Relaxed crystal structures

TmIr3Ge7 (R-3c), relaxed in r2SCAN:
{"group": "R-3c", "cell": {"a": 7.84, "c": 20.712}, "sites": [["Tm", "6b", 0, 0, 0], ["Ir", "18e", 0.3201, 0, 0.25], ["Ge", "6a", 0, 0, 0.25], ["Ge", "36f", 0.0131, 0.2072, 0.1364]]}
